Relaxed structures: R-3m Sb(0001) on R-3m Bi2Te2Se(0001)

1 cell of Sb(0001) on 1 of Bi2Te2Se(0001), with [2-1-10] along [1-210]; the film is strained by −0.5% and −0.5% in the plane and +0.7% along its normal. The learned potential PET-MAD placed the film on the substrate, for up to three pairs of terminations. DFT then relaxed up to 6 Å on each side of the interface, with the rest of the substrate held and the rest of the film rigid, and the same atoms of each slab alone.

The interface (Bi6Sb8Se3Te6), relaxed in r2SCAN+rVV10:
23
Lattice="4.3063 0 0 -2.1532 3.7294 0 0 0 57.6" pbc="T T F"
Te 0.008 0.005 7.084
Bi 2.159 1.248 8.839
Se 0.005 2.49 10.69
Bi 0 0 12.526
Te 2.153 1.243 14.285
Te 0 2.486 17.389
Bi 0 0 19.148
Se 2.153 1.243 20.995
Bi 0 2.486 22.841
Te 0 0 24.6
Te 2.153 1.243 27.704
Bi 0 2.486 29.463
Se -2.151 3.725 31.308
Bi 2.149 1.24 33.13
Te -0.004 2.482 34.899
Sb 2.154 3.72 37.553
Sb 2.145 1.238 39.082
Sb -0.011 2.48 41.393
Sb 4.282 0.002 42.922
Sb 2.129 1.245 45.2
Sb -0.025 2.494 46.702
Sb 4.279 0.006 49.036
Sb 2.125 1.248 50.549

The strained slab of R-3m Sb(0001) alone (Sb8), relaxed in r2SCAN+rVV10:
8
Lattice="4.3063 0 0 -2.1532 3.7294 0 0 0 26.88" pbc="T T F"
Sb -2.131 3.702 6.929
Sb 2.167 1.22 8.458
Sb 0.005 2.466 10.781
Sb 2.147 3.716 12.304
Sb 2.147 1.23 14.582
Sb -0.007 2.479 16.084
Sb 2.144 3.721 18.418
Sb 2.143 1.233 19.931
